Relaxed structures from a DFT study of the intrinsic stacking fault on (111) in a random zinc-blende Al0.75In0.25As alloy

They can include metastable forms and reference structures, such as a clean host or a free molecule. Learned potentials proposed many of the starting structures, and made any amorphous part.

The alloy (54 Al, 72 As and 18 In atoms), relaxed in r2SCAN:
144
Lattice="12.2649 -7.0811 0 0 14.1623 0 0 -2.3604 20.0539" pbc="T T T"
Al 2.069 1.137 0.343
In 8.128 -2.363 0.435
Al 4.047 -2.337 0.429
Al 6.133 1.227 0.42
Al 10.239 1.253 0.44
In 0.074 4.728 0.389
Al 4.105 4.722 0.373
Al 8.166 4.708 0.447
In 6.108 8.206 0.409
Al 10.227 8.158 0.415
Al 2.016 8.279 0.423
Al 0.013 11.81 0.445
As 2.059 1.065 2.788
As 4.1 4.877 2.843
As 10.098 -6.006 2.877
As 4.089 -2.377 2.921
As 6.252 1.12 2.876
As 10.228 1.319 2.892
As 8.146 4.723 2.929
As 12.253 4.724 2.924
As 2.031 8.295 2.911
As 8.077 -2.469 3.04
As 0.125 4.794 2.987
As 6.118 8.245 3.035
Al 2.037 -1.211 3.676
Al 6.115 -1.195 3.744
In 4.115 2.399 3.714
Al 8.178 2.386 3.744
Al 4.079 9.43 3.721
Al 0 9.465 3.74
Al 8.162 -4.797 3.798
In 12.245 -4.769 3.768
In 10.197 -1.135 3.806
Al 6.142 5.901 3.764
Al 10.198 5.855 3.761
Al 2.096 5.978 3.79
As 1.941 -1.09 6.118
As 6.221 -1.114 6.192
As 12.114 2.276 6.209
As 8.135 2.363 6.231
As 6.163 5.88 6.233
As 4.1 9.307 6.168
As 8.338 -4.831 6.254
As 4.079 2.55 6.327
As 2.029 5.93 6.279
As 10.229 5.869 6.252
As 10.198 -1.186 6.418
As 0.019 2.39 6.392
Al 10.157 3.521 7.048
In 2.003 10.615 7.019
Al 12.235 -7.054 7.061
In 6.192 -3.576 7.106
Al 10.241 -3.541 7.132
Al 8.18 0.043 7.118
Al 12.239 -0.017 7.111
In 4.073 0.064 7.107
Al 2.034 3.608 7.141
Al 6.155 3.574 7.111
Al 4.12 7.011 7.051
Al 8.198 7.017 7.073
As 0.119 0.085 9.508
As 10.096 3.481 9.517
As 4.223 6.977 9.508
As 8.108 6.99 9.541
As 10.198 -3.422 9.581
As 8.111 0.015 9.597
As 12.159 -0.028 9.579
As 6.116 3.515 9.593
As 2.057 3.576 9.615
As 2.183 10.691 9.615
As 6.167 -3.558 9.747
As 4.104 0.032 9.722
Al 10.147 1.176 10.402
Al -0.001 4.72 10.404
Al 4.112 4.693 10.438
Al 8.124 4.681 10.423
In 12.236 4.726 10.419
In 2.101 8.213 10.394
Al 6.151 8.205 10.42
In 10.211 -5.891 10.464
Al 4.15 -2.309 10.467
Al 8.188 -2.31 10.451
Al 2.077 1.229 10.459
Al 6.127 1.207 10.459
As 8.322 -2.265 12.921
As 4.097 -2.21 12.907
As 2.034 1.175 12.949
As 6.116 1.222 12.938
As 10.135 1.281 12.887
As 0.033 4.577 12.868
As 4.085 4.677 12.938
As 8.133 4.712 12.916
As 6.138 8.117 12.891
As 12.135 4.792 13.027
As 2.18 8.201 12.994
As 10.192 -5.917 13.106
Al 8.155 0.072 13.728
In 6.172 -3.551 13.756
Al 10.265 -3.537 13.764
Al 0.009 0.024 13.821
In 12.247 -0.038 13.774
Al 4.098 0.066 13.787
Al 2.059 3.504 13.773
Al 6.121 3.544 13.786
Al 10.15 3.589 13.774
Al 4.131 6.997 13.808
Al 8.147 7.024 13.787
In 2.039 10.657 13.868
As 10.347 -3.469 16.223
As 8.061 0.11 16.186
As 10.218 3.7 16.24
As 0.168 -0.07 16.278
As 4.12 -0.02 16.279
As 2.057 3.512 16.27
As 6.1 3.545 16.287
As 4.055 7.036 16.291
As 8.032 7.017 16.26
As 6.017 -3.621 16.37
As 0.103 7.057 16.389
As 2.049 10.602 16.493
In 10.237 -5.954 17.079
In 8.169 -2.329 17.12
Al 2.123 1.17 17.098
Al 6.089 1.216 17.125
Al 0.069 4.731 17.131
Al 4.06 4.702 17.097
Al 8.139 4.702 17.102
Al 6.049 8.21 17.108
Al 4.079 -2.348 17.184
In 10.209 1.241 17.161
Al 2.088 8.243 17.199
Al 0.009 11.802 17.161
As 5.982 8.292 19.549
As 12.244 -2.234 19.592
As 2.186 1.09 19.561
As 6.146 1.202 19.625
As 8.256 4.625 19.566
As 3.941 4.654 19.562
As 0.012 11.777 19.637
As 10.224 -6.049 19.688
As 4.13 -2.356 19.656
As 8.202 -2.216 19.727
As 2.037 8.265 19.681
As 10.223 1.229 19.776

The alloy (54 Al, 72 As and 18 In atoms), relaxed in r2SCAN:
144
Lattice="12.2649 -7.0811 0 0 14.1623 0 2.0442 1.1802 20.0523" pbc="T T T"
In 8.127 -2.369 0.432
Al 2.073 1.137 0.353
Al 6.127 1.225 0.427
Al 10.24 1.257 0.441
In 0.078 4.73 0.392
Al 4.097 4.721 0.372
Al 8.166 4.71 0.446
Al 12.278 4.732 0.441
In 6.11 8.211 0.41
Al 10.23 8.154 0.413
Al 2.011 8.284 0.416
Al 4.052 11.829 0.433
As 2.06 1.06 2.798
As 4.095 4.87 2.843
As 6.246 1.121 2.884
As 10.227 1.319 2.893
As 8.141 4.72 2.929
As 12.251 4.723 2.922
As 10.1 8.15 2.874
As 2.025 8.294 2.905
As 4.092 11.785 2.923
As 8.074 -2.473 3.038
As 12.39 -2.289 2.99
As 6.117 8.247 3.035
Al 6.116 -1.192 3.75
In 4.11 2.397 3.732
Al 8.178 2.383 3.748
Al 12.264 2.386 3.742
Al 4.072 9.429 3.715
Al 2.038 12.945 3.68
In 12.243 -4.771 3.77
In 10.193 -1.137 3.799
Al 6.137 5.902 3.757
Al 10.193 5.851 3.761
Al 2.097 5.979 3.788
Al 8.167 9.362 3.794
As 1.944 13.067 6.122
As 6.228 -1.105 6.198
As 12.116 2.279 6.212
As 8.139 2.363 6.238
As 6.158 5.889 6.225
As 4.089 9.309 6.16
As 8.352 9.334 6.247
As 4.074 2.549 6.347
As 2.039 5.935 6.276
As 10.221 5.868 6.251
As 12.288 -4.69 6.394
As 10.203 -1.184 6.409
Al 12.231 7.102 7.047
In 2 10.614 7.042
Al 10.251 -3.533 7.135
Al 8.191 0.041 7.135
Al 12.245 -0.02 7.097
In 4.072 0.056 7.124
Al 10.159 3.522 7.057
Al 6.157 3.584 7.1
Al 4.123 7.021 7.06
Al 8.19 7.023 7.069
In 6.194 10.58 7.064
Al 2.028 3.619 7.152
As 10.098 3.48 9.53
As 4.228 6.99 9.524
As 8.091 6.998 9.538
As 12.374 7.156 9.486
As 10.208 -3.411 9.587
As 8.131 0.003 9.621
As 12.165 -0.04 9.558
As 6.119 3.528 9.572
As 2.042 3.596 9.631
As 2.176 10.68 9.644
As 4.099 0.016 9.744
As 6.165 10.586 9.691
Al 8.165 -2.347 10.436
Al 2.058 1.237 10.423
Al 6.134 1.219 10.418
Al 10.183 1.17 10.408
Al 4.117 4.702 10.432
Al 8.124 4.692 10.418
In 12.233 4.734 10.446
In 2.09 8.195 10.415
In 10.204 8.274 10.43
Al 12.252 -2.342 10.463
Al 6.151 8.222 10.453
Al 4.174 11.819 10.463
As 8.185 -2.483 12.901
As 1.91 1.252 12.888
As 6.147 1.339 12.867
As 10.365 1.27 12.886
As 4.097 4.708 12.927
As 8.159 4.753 12.908
As 4.224 11.753 12.904
As 12.239 -2.372 12.965
As 2.089 8.103 13.022
As 6.13 8.207 12.951
As 12.169 4.822 13.064
As 10.171 8.253 13.06
Al 2.049 3.556 13.748
Al 10.205 -3.564 13.784
In 4.072 0.047 13.811
In 8.213 0.007 13.752
Al 12.286 -0.024 13.763
Al 6.148 3.599 13.775
Al 10.17 3.589 13.753
Al 4.127 7.017 13.812
Al 8.15 7.063 13.815
Al 12.225 7.158 13.811
Al 6.166 10.55 13.782
In 2.063 10.598 13.808
As 12.372 0.06 16.223
As 2.203 3.469 16.223
As 10.091 3.639 16.207
As 10.083 -3.584 16.256
As 6.162 3.517 16.269
As 4.112 7.038 16.296
As 8.141 7.076 16.31
As 12.284 7.258 16.267
As 6.093 10.578 16.272
As 8.053 -0.073 16.365
As 4.088 -0.018 16.448
As 2.163 10.599 16.416
Al 8.088 -2.406 17.094
In 12.291 -2.419 17.086
In 10.204 1.201 17.139
Al 4.158 4.693 17.088
Al 8.123 4.748 17.144
Al 6.106 8.246 17.106
Al 2.109 8.261 17.122
Al 10.186 8.256 17.093
Al 2.071 1.194 17.16
Al 6.113 1.192 17.171
In 12.254 4.783 17.15
Al 4.142 11.795 17.203
As 8.023 -2.328 19.538
As 2.067 1.161 19.635
As 6.172 1.185 19.648
As 4.226 4.623 19.554
As 8.185 4.741 19.636
As 5.985 8.2 19.568
As 10.3 8.169 19.56
As 2.019 8.386 19.585
As 12.275 -2.511 19.693
As 10.244 1.324 19.741
As 4.087 11.816 19.682
As 12.266 4.773 19.77

The alloy (54 Al, 72 As and 18 In atoms), relaxed in r2SCAN:
144
Lattice="12.2649 -7.0811 0 0 14.1623 0 -2.0442 1.1802 20.0544" pbc="T T T"
Al 2.068 1.136 0.349
In 8.129 -2.359 0.432
Al 4.049 -2.336 0.425
Al 6.135 1.226 0.425
Al 10.235 1.257 0.44
In 0.076 4.726 0.388
Al 4.103 4.717 0.372
Al 8.165 4.71 0.45
In 6.109 8.208 0.401
Al 10.229 8.159 0.418
Al 2.012 8.28 0.418
Al 0.011 11.817 0.447
As 2.06 1.062 2.795
As 4.101 4.865 2.842
As 6.255 1.119 2.882
As 10.226 1.32 2.89
As 8.144 4.721 2.934
As 10.101 8.151 2.88
As 2.031 8.295 2.904
As -0.011 11.808 2.927
As 4.093 11.783 2.915
As 8.079 -2.469 3.037
As 0.13 4.79 2.985
As 6.124 8.242 3.027
Al 6.115 -1.195 3.743
In 4.116 2.39 3.731
Al 4.083 9.427 3.707
Al -0.001 9.467 3.736
Al 2.043 12.949 3.681
In 10.201 -1.135 3.797
In -0.021 2.311 3.774
Al 8.18 2.385 3.753
Al 6.137 5.9 3.764
Al 10.195 5.851 3.768
Al 2.102 5.978 3.779
Al 8.166 9.366 3.794
As 1.946 -1.09 6.125
As 4.107 9.308 6.149
As 6.219 -1.108 6.19
As 8.134 2.364 6.243
As 6.148 5.883 6.235
As -0.156 9.362 6.203
As 4.071 2.539 6.348
As 2.038 5.937 6.263
As 10.218 5.867 6.26
As 8.343 9.34 6.25
As 10.205 -1.177 6.406
As 0.011 2.394 6.398
In 2.009 10.604 6.998
In 6.194 -3.572 7.089
Al 10.24 -3.522 7.139
Al -0.033 0.022 7.053
In 4.077 0.05 7.147
Al 8.183 0.036 7.118
Al 10.155 3.518 7.069
Al 2.024 3.621 7.133
Al 6.149 3.576 7.114
Al 4.113 7.027 7.063
Al 8.182 7.025 7.063
Al -0.012 7.066 7.09
As 0.12 0.074 9.494
As 10.1 3.467 9.549
As 4.207 7.005 9.531
As 8.083 7.003 9.526
As 10.199 -3.391 9.593
As 8.121 -0.009 9.595
As 6.112 3.518 9.593
As 2.043 3.604 9.602
As -0.081 7.049 9.55
As 2.199 10.657 9.588
As 6.169 -3.56 9.723
As 4.115 0.007 9.775
In 10.202 -5.879 10.393
Al 10.172 1.13 10.383
Al 2.074 1.256 10.406
Al -0.004 4.747 10.442
Al 4.104 4.714 10.421
Al 8.12 4.7 10.41
Al 6.14 8.228 10.444
In 0.008 11.789 10.396
Al 4.147 -2.363 10.492
Al 8.166 -2.328 10.487
Al 6.159 1.206 10.457
In 2.079 8.213 10.473
As 10.259 1.034 12.855
As 2.034 1.338 12.86
As 6.281 1.274 12.925
As 0.001 4.715 12.935
As 4.07 4.754 12.91
As 8.094 4.817 12.892
As 6.086 8.242 12.933
As 4.089 11.667 12.945
As 8.157 -2.367 12.983
As 10.099 8.326 13.006
As 0.121 11.75 12.997
As 2.042 8.207 13.103
In 4.112 0.014 13.75
Al 8.226 -0.009 13.743
Al 6.109 3.611 13.72
Al 10.226 -3.513 13.777
In 10.2 3.496 13.78
Al 2.056 3.601 13.774
Al -0.005 7.028 13.805
Al 4.094 7.059 13.825
Al 8.114 7.128 13.771
Al 2.073 10.557 13.843
Al 6.124 10.573 13.769
In -0.005 0.043 13.87
As 10.38 -3.609 16.245
As 8.3 0.061 16.207
As 6.017 3.652 16.179
As 8.181 7.238 16.237
As 5.998 10.56 16.246
As 2.076 3.521 16.271
As -0.001 7.043 16.294
As 4.067 7.077 16.317
As 2.005 10.586 16.318
As 3.966 -0.069 16.365
As 10.323 3.51 16.394
As 0.006 14.149 16.494
In 8.196 -2.416 17.08
In 6.127 1.211 17.109
Al 10.277 1.184 17.138
Al 0.07 4.698 17.095
Al 4.048 4.747 17.135
Al 2.013 8.239 17.099
Al 6.107 8.246 17.103
Al 4.013 11.758 17.1
Al 10.231 -5.893 17.152
Al 2.034 1.199 17.188
In 8.165 4.781 17.16
Al 0.036 11.791 17.21
As 3.942 11.836 19.543
As 10.192 1.306 19.596
As 0.14 4.624 19.558
As 4.102 4.74 19.631
As 1.895 8.192 19.565
As 6.216 8.168 19.567
As 10.234 8.242 19.633
As 8.181 -2.507 19.689
As 2.086 1.188 19.66
As 6.158 1.327 19.719
As -0.012 11.811 19.687
As 8.178 4.774 19.776

The alloy (54 Al, 72 As and 18 In atoms), relaxed in r2SCAN:
144
Lattice="12.2649 -7.0811 0 0 14.1623 0 2.0442 1.1802 20.0517" pbc="T T T"
Al 2.08 1.143 0.351
Al 6.114 1.222 0.422
Al 10.231 1.249 0.428
In 0.087 4.743 0.388
Al 4.103 4.725 0.385
Al 8.167 4.712 0.449
Al 12.279 4.735 0.449
In 6.124 8.214 0.409
Al 10.242 8.161 0.413
Al 2.024 8.285 0.426
Al 4.052 11.827 0.413
In 8.132 -2.37 0.461
As 2.069 1.063 2.795
As 6.242 1.121 2.878
As 10.224 1.315 2.883
As 8.145 4.723 2.932
As 12.255 4.726 2.929
As 4.099 4.872 2.855
As 10.107 8.151 2.876
As 2.031 8.298 2.911
As 4.091 11.785 2.907
As 12.396 -2.282 2.988
As 6.124 8.248 3.035
As 8.08 -2.471 3.061
Al 6.11 -1.193 3.742
In 4.114 2.397 3.741
Al 8.176 2.382 3.74
Al 12.26 2.383 3.735
Al 4.08 9.432 3.713
Al 2.043 12.949 3.678
In 12.251 -4.767 3.763
In 10.202 -1.132 3.81
Al 6.142 5.903 3.765
Al 10.198 5.852 3.769
Al 2.099 5.984 3.795
Al 8.173 9.36 3.802
As 1.943 13.069 6.121
As 6.211 -1.113 6.188
As 12.105 2.272 6.204
As 8.128 2.358 6.229
As 6.159 5.884 6.233
As 4.094 9.309 6.158
As 2.033 5.943 6.284
As 10.224 5.865 6.262
As 8.352 9.331 6.257
As 12.289 -4.687 6.387
As 10.199 -1.182 6.42
As 4.071 2.542 6.356
In 1.993 10.608 7.018
Al 10.254 -3.534 7.137
In 4.07 0.049 7.139
Al 8.172 0.035 7.117
Al 12.239 -0.015 7.119
Al 10.15 3.511 7.054
Al 2.027 3.625 7.147
Al 6.153 3.578 7.109
Al 4.126 7.022 7.061
Al 8.192 7.019 7.077
Al 12.236 7.108 7.052
In 6.194 10.581 7.074
As 10.088 3.46 9.527
As 4.239 6.995 9.524
As 8.1 6.995 9.547
As 12.389 7.173 9.494
As 10.223 -3.406 9.588
As 8.097 -0.009 9.596
As 12.161 -0.023 9.589
As 6.119 3.521 9.586
As 2.049 3.61 9.62
As 2.162 10.677 9.614
As 6.168 10.592 9.704
As 4.1 0.005 9.764
Al 8.177 -2.345 10.428
Al 10.128 1.144 10.401
Al 6.127 1.211 10.441
Al 2.08 1.26 10.419
Al 4.12 4.707 10.429
Al 8.128 4.685 10.415
In 12.219 4.735 10.402
In 2.104 8.204 10.413
Al 6.162 8.229 10.449
In 10.21 8.282 10.426
Al 12.269 -2.332 10.464
Al 4.151 11.797 10.456
As 8.279 -2.456 12.883
As 10.058 1.104 12.875
As 2.044 1.349 12.876
As 6.099 1.311 12.899
As 4.117 4.747 12.917
As 8.154 4.733 12.896
As 6.175 8.229 12.938
As 4.085 11.654 12.883
As 12.288 -2.337 12.958
As 12.116 4.797 13.001
As 2.172 8.172 13.016
As 10.225 8.266 13.051
Al 10.212 -1.215 13.725
In 12.235 2.302 13.744
Al 8.126 2.407 13.749
Al 12.263 -4.698 13.771
In 6.158 -1.174 13.767
Al 4.081 2.428 13.764
Al 2.093 5.862 13.796
Al 6.143 5.896 13.763
Al 10.119 5.927 13.801
Al 4.154 9.385 13.804
Al 8.183 9.414 13.798
In 2.055 13.042 13.777
As 12.281 -4.906 16.228
As 10.105 -1.267 16.187
As 8.044 2.452 16.229
As 12.374 2.295 16.338
As 4.079 2.373 16.263
As 2.176 5.938 16.274
As 6.129 5.926 16.252
As 10.076 5.923 16.263
As 8.149 9.431 16.293
As 4.135 9.484 16.286
As 6.122 -1.15 16.393
As 2.193 13.043 16.39
Al 8.12 -2.387 17.086
In 12.283 -2.424 17.088
Al 6.105 1.21 17.128
In 10.162 1.176 17.131
Al 4.152 4.708 17.086
Al 8.108 4.748 17.141
Al 10.191 8.235 17.084
Al 2.137 8.274 17.115
Al 6.115 8.255 17.099
Al 2.085 1.192 17.15
In 12.262 4.768 17.169
Al 4.138 11.799 17.195
As 8.041 -2.323 19.539
As 2.079 1.165 19.636
As 6.165 1.182 19.619
As 4.237 4.63 19.558
As 8.184 4.742 19.641
As 5.995 8.198 19.571
As 10.315 8.17 19.559
As 2.033 8.405 19.584
As 12.278 -2.501 19.701
As 10.223 1.312 19.739
As 4.078 11.811 19.681
As 12.268 4.772 19.789

The alloy (54 Al, 72 As and 18 In atoms), relaxed in r2SCAN:
144
Lattice="12.2649 -7.0811 0 0 14.1623 0 -2.0442 1.1802 20.0518" pbc="T T T"
Al 2.072 1.141 0.341
In 8.135 -2.361 0.436
Al 4.039 -2.329 0.427
Al 6.121 1.229 0.418
Al 10.221 1.258 0.445
In 0.082 4.746 0.403
Al 4.106 4.721 0.387
Al 8.173 4.704 0.443
Al 10.247 8.149 0.411
In 6.127 8.201 0.428
Al 2.009 8.29 0.407
Al 0.002 11.819 0.447
As 2.061 1.062 2.787
As 6.242 1.119 2.875
As 10.218 1.321 2.894
As 8.145 4.718 2.929
As 4.1 4.866 2.857
As 10.105 8.148 2.875
As 2.028 8.3 2.899
As -0.019 11.809 2.926
As 4.085 11.787 2.916
As 8.078 -2.468 3.044
As 0.128 4.803 2.998
As 6.124 8.243 3.048
Al 6.11 -1.194 3.743
In 4.111 2.39 3.74
Al 8.169 2.382 3.747
Al 4.077 9.431 3.711
Al -0.005 9.467 3.733
Al 2.036 12.951 3.678
In 10.194 -1.131 3.811
In -0.018 2.314 3.76
Al 6.143 5.897 3.769
Al 10.192 5.852 3.77
Al 2.103 5.986 3.789
Al 8.173 9.365 3.799
As 1.947 -1.095 6.12
As 6.214 -1.112 6.192
As 8.128 2.356 6.234
As 6.162 5.882 6.239
As 4.103 9.311 6.156
As -0.158 9.355 6.201
As 2.04 5.94 6.275
As 10.224 5.865 6.261
As 8.352 9.333 6.256
As 10.2 -1.18 6.422
As 0.024 2.394 6.383
As 4.077 2.537 6.357
Al -0.026 0.027 7.044
In 1.998 10.604 7.009
In 6.199 -3.577 7.088
Al 10.254 -3.533 7.134
Al 8.172 0.034 7.127
Al 10.148 3.512 7.05
Al 2.029 3.62 7.139
Al 6.156 3.577 7.119
Al 4.125 7.025 7.058
Al 8.194 7.02 7.08
Al -0.018 7.065 7.105
In 4.071 0.047 7.151
As 0.126 0.083 9.483
As 10.078 3.458 9.521
As 4.226 7.003 9.52
As 10.219 -3.409 9.584
As 8.096 -0.008 9.608
As 6.121 3.525 9.598
As 2.045 3.601 9.61
As 8.1 6.999 9.551
As -0.096 7.052 9.57
As 2.165 10.667 9.603
As 6.172 -3.558 9.723
As 4.097 0.004 9.78
In 10.222 -5.885 10.419
Al 10.145 1.137 10.38
Al 2.069 1.255 10.427
Al 0.001 4.744 10.445
Al 4.11 4.711 10.41
Al 8.132 4.694 10.435
In 2.093 8.205 10.434
Al 6.153 8.233 10.44
In -0.044 11.801 10.372
Al 4.14 -2.37 10.468
Al 8.192 -2.339 10.457
Al 6.125 1.215 10.457
As 10.097 1.095 12.845
As 8.315 -2.449 12.923
As 2.026 1.344 12.889
As 6.103 1.322 12.918
As 0.025 4.742 12.932
As 8.17 4.745 12.928
As 4.099 4.758 12.888
As 6.165 8.231 12.922
As 4.064 11.644 12.897
As 10.255 -5.899 13.041
As 2.149 8.174 13.044
As -0.143 11.856 12.962
In 6.154 -1.187 13.734
Al 4.059 2.449 13.739
Al 8.177 2.387 13.709
Al 6.12 5.895 13.738
Al 10.262 -1.192 13.763
In 2.024 -1.129 13.791
Al -0.003 2.412 13.803
Al 2.073 5.854 13.792
Al 10.171 5.932 13.809
In -0.042 9.398 13.809
Al 4.143 9.368 13.823
Al 8.197 9.385 13.756
As 10.357 -1.118 16.249
As 8.304 2.309 16.162
As 3.952 2.455 16.22
As 6.006 5.921 16.214
As 8.177 9.261 16.22
As 6.019 -1.259 16.341
As -0.006 2.377 16.292
As 2.045 5.914 16.273
As 10.348 5.951 16.27
As 4.083 9.423 16.313
As 2.032 -1.147 16.414
As 0.032 9.479 16.43
Al 10.247 -5.912 17.112
In 8.226 -2.428 17.104
Al 2.022 1.212 17.146
In 6.108 1.231 17.104
Al 10.271 1.202 17.124
Al 0.058 4.717 17.095
Al 4.039 4.748 17.127
In 8.182 4.751 17.128
Al 2.044 8.244 17.119
Al 6.114 8.22 17.092
Al 4.017 11.764 17.13
Al 0.019 11.828 17.194
As 2.081 1.186 19.631
As 10.177 1.322 19.59
As 0.141 4.636 19.566
As 4.102 4.746 19.63
As 1.909 8.196 19.587
As 6.228 8.162 19.565
As 10.254 8.235 19.607
As 3.936 11.829 19.575
As 8.2 -2.511 19.714
As 6.144 1.33 19.72
As -0.025 11.828 19.68
As 8.181 4.764 19.755

The alloy (54 Al, 72 As and 18 In atoms), relaxed in r2SCAN:
144
Lattice="12.2649 -7.0811 0 0 14.1623 0 0 -2.3604 20.0526" pbc="T T T"
In 8.132 -2.372 0.443
Al 4.049 -2.349 0.432
Al 2.076 1.143 0.351
Al 6.128 1.222 0.406
Al 10.231 1.25 0.446
Al 4.107 4.739 0.399
In 0.075 4.76 0.387
In 6.117 8.217 0.405
Al 10.232 8.161 0.419
Al 2.017 8.293 0.406
Al 0.011 11.805 0.439
Al 8.167 4.711 0.458
As 2.067 1.063 2.796
As 10.102 -6.009 2.881
As 4.089 -2.385 2.919
As 6.248 1.118 2.866
As 10.224 1.314 2.895
As 8.149 4.722 2.939
As 12.253 4.72 2.922
As 4.102 4.877 2.865
As 2.028 8.298 2.898
As 8.075 -2.473 3.048
As 0.125 4.804 2.986
As 6.123 8.247 3.031
Al 2.039 -1.215 3.676
Al 6.11 -1.194 3.74
In 4.119 2.394 3.732
Al 8.174 2.381 3.743
Al 12.263 2.382 3.736
Al 4.078 9.425 3.714
Al 8.168 -4.8 3.804
In 12.249 -4.764 3.76
In 10.194 -1.137 3.813
Al 6.147 5.906 3.77
Al 10.2 5.853 3.769
Al 2.097 5.987 3.791
As 1.942 -1.091 6.119
As 6.214 -1.11 6.189
As 12.108 2.276 6.203
As 8.129 2.36 6.23
As 6.165 5.891 6.239
As 4.099 9.308 6.157
As 8.349 -4.828 6.26
As 4.078 2.542 6.348
As 2.033 5.943 6.279
As 10.227 5.869 6.262
As 10.199 -1.184 6.423
As 0.024 2.399 6.385
Al 10.149 3.514 7.05
In 1.999 10.608 7.009
Al 12.238 -7.048 7.052
In 6.194 -3.577 7.084
Al 10.252 -3.536 7.142
Al 8.175 0.037 7.119
Al 12.24 -0.013 7.11
In 4.069 0.051 7.138
Al 2.033 3.621 7.14
Al 6.155 3.582 7.109
Al 4.123 7.021 7.059
Al 8.198 7.024 7.087
As 0.125 0.089 9.493
As 10.082 3.459 9.521
As 4.229 6.99 9.52
As 10.217 -3.419 9.595
As 8.102 -0.009 9.598
As 12.159 -0.026 9.576
As 6.119 3.523 9.586
As 2.055 3.597 9.613
As 8.108 6.997 9.56
As 2.171 10.665 9.603
As 6.168 -3.571 9.718
As 4.098 0 9.764
Al 8.181 -2.34 10.44
Al 10.136 1.146 10.399
Al 6.126 1.211 10.429
Al 2.079 1.251 10.433
Al 0.008 4.742 10.432
Al 4.117 4.705 10.429
Al 8.128 4.686 10.424
In 12.228 4.723 10.368
In 2.095 8.199 10.417
Al 6.152 8.22 10.443
In 10.224 -5.889 10.462
Al 4.146 -2.367 10.465
As 4.077 -2.507 12.895
As 8.29 -2.44 12.9
As 10.078 1.114 12.876
As 2.044 1.338 12.898
As 6.101 1.318 12.88
As 0.035 4.746 12.91
As 8.156 4.732 12.91
As 4.108 4.752 12.919
As 6.158 8.217 12.925
As 12.13 4.781 12.957
As 2.156 8.173 13.022
As 10.252 -5.903 13.097
Al 8.172 -4.757 13.748
Al 10.254 -1.206 13.706
Al 8.131 2.392 13.739
In 6.15 -1.161 13.757
In 2.035 -1.137 13.806
In 12.239 2.318 13.792
Al 0.023 2.424 13.798
Al 4.086 2.432 13.754
Al 2.075 5.863 13.791
Al 6.136 5.887 13.778
Al 10.153 5.891 13.8
Al 4.139 9.378 13.801
As 8.046 -4.797 16.204
As 10.342 -1.229 16.162
As 4.085 2.391 16.245
As 8.051 2.386 16.216
As 0.133 2.424 16.277
As 10.214 5.71 16.252
As 2.081 5.929 16.275
As 6.113 5.881 16.279
As 4.081 9.468 16.281
As 2.034 -1.161 16.436
As 5.995 -1.084 16.374
As 0.134 9.49 16.402
In 10.236 -5.957 17.075
In 8.17 -2.345 17.115
Al 2.11 1.202 17.125
Al 6.077 1.24 17.148
Al 4.07 4.716 17.089
Al 8.14 4.682 17.095
Al 0.066 4.759 17.094
Al 6.057 8.233 17.072
Al 4.062 -2.369 17.177
In 10.209 1.201 17.154
Al 2.103 8.257 17.158
Al 0.012 11.798 17.181
As 5.987 8.3 19.527
As 12.237 -2.202 19.567
As 2.192 1.108 19.59
As 6.141 1.217 19.648
As 8.262 4.624 19.567
As 3.946 4.663 19.563
As 10.237 -6.044 19.692
As 4.122 -2.38 19.656
As 8.202 -2.229 19.727
As 2.04 8.276 19.655
As 0.022 11.78 19.659
As 10.215 1.22 19.777
